Relaxed surfaces of Fe2B (I4/mcm)

Miller indices refer to the conventional cell with roughly a = 5.1 Å, c = 4.2 Å. A slab's termination, or an adsorbate's site, needn't be the most stable one. Unless it was free, the lattice is the bulk crystal's, which may come from another functional.

A (211) slab with F added as an adsorbate (B20FFe40, net moment 97 μB), relaxed in r2SCAN with the first 32 atoms held:
61
Lattice="3.2251 6.5542 0 -5.1276 6.5542 0 0 0 23.1634" pbc="T T F"
B -2.506 4.282 5.992
B 1.67 4.282 5.992
Fe -4.581 7.437 6.054
Fe -0.405 7.437 6.054
Fe -0.454 4.721 6.202
Fe -1.405 11.275 6.202
Fe -1.454 2.453 6.403
Fe -2.405 9.007 6.403
B 0.663 2.958 6.566
Fe -2.498 6.239 6.636
Fe 1.678 6.239 6.636
B -0.288 9.513 6.566
B -0.623 1.11 7.902
B -1.574 7.665 7.902
Fe -2.555 4.278 8.088
Fe 1.621 4.278 8.088
Fe -0.431 5.875 8.317
Fe -3.643 8.135 8.265
Fe 0.533 8.135 8.265
Fe -1.382 12.429 8.317
Fe -0.489 3.185 8.591
Fe -1.44 9.74 8.591
B -2.513 6.331 8.795
B 1.663 6.331 8.795
B 0.483 4.643 9.9
B -0.468 11.197 9.9
Fe -0.558 1.211 10.042
Fe -1.509 7.765 10.042
Fe -1.585 5.07 10.334
Fe -3.542 9.388 10.329
Fe 0.634 9.388 10.329
Fe -2.537 11.625 10.334
Fe -3.617 6.694 10.619
Fe 0.554 6.696 10.622
B -0.483 3.263 10.755
B -1.434 9.811 10.762
B -2.611 8.13 11.861
B 1.553 8.126 11.866
Fe -3.686 4.717 12.069
Fe 0.493 4.717 12.061
Fe 0.43 2.029 12.333
Fe -1.49 6.33 12.392
Fe 2.685 6.323 12.39
Fe -0.523 8.591 12.375
Fe -1.619 3.629 12.568
Fe -2.566 10.178 12.574
B -3.56 6.787 12.755
B 0.602 6.795 12.782
B -0.634 4.989 14.045
Fe -2.655 8.231 14.008
Fe 1.59 8.233 14.001
B -1.599 11.512 14.069
Fe -2.705 5.459 14.256
Fe 1.461 5.476 14.262
Fe 0.448 3.198 14.468
B -1.624 3.664 14.637
Fe -4.72 7.037 14.616
Fe -0.501 9.748 14.591
B -2.655 10.226 14.641
Fe -0.528 7.039 14.699
F -0.536 8.316 16.091
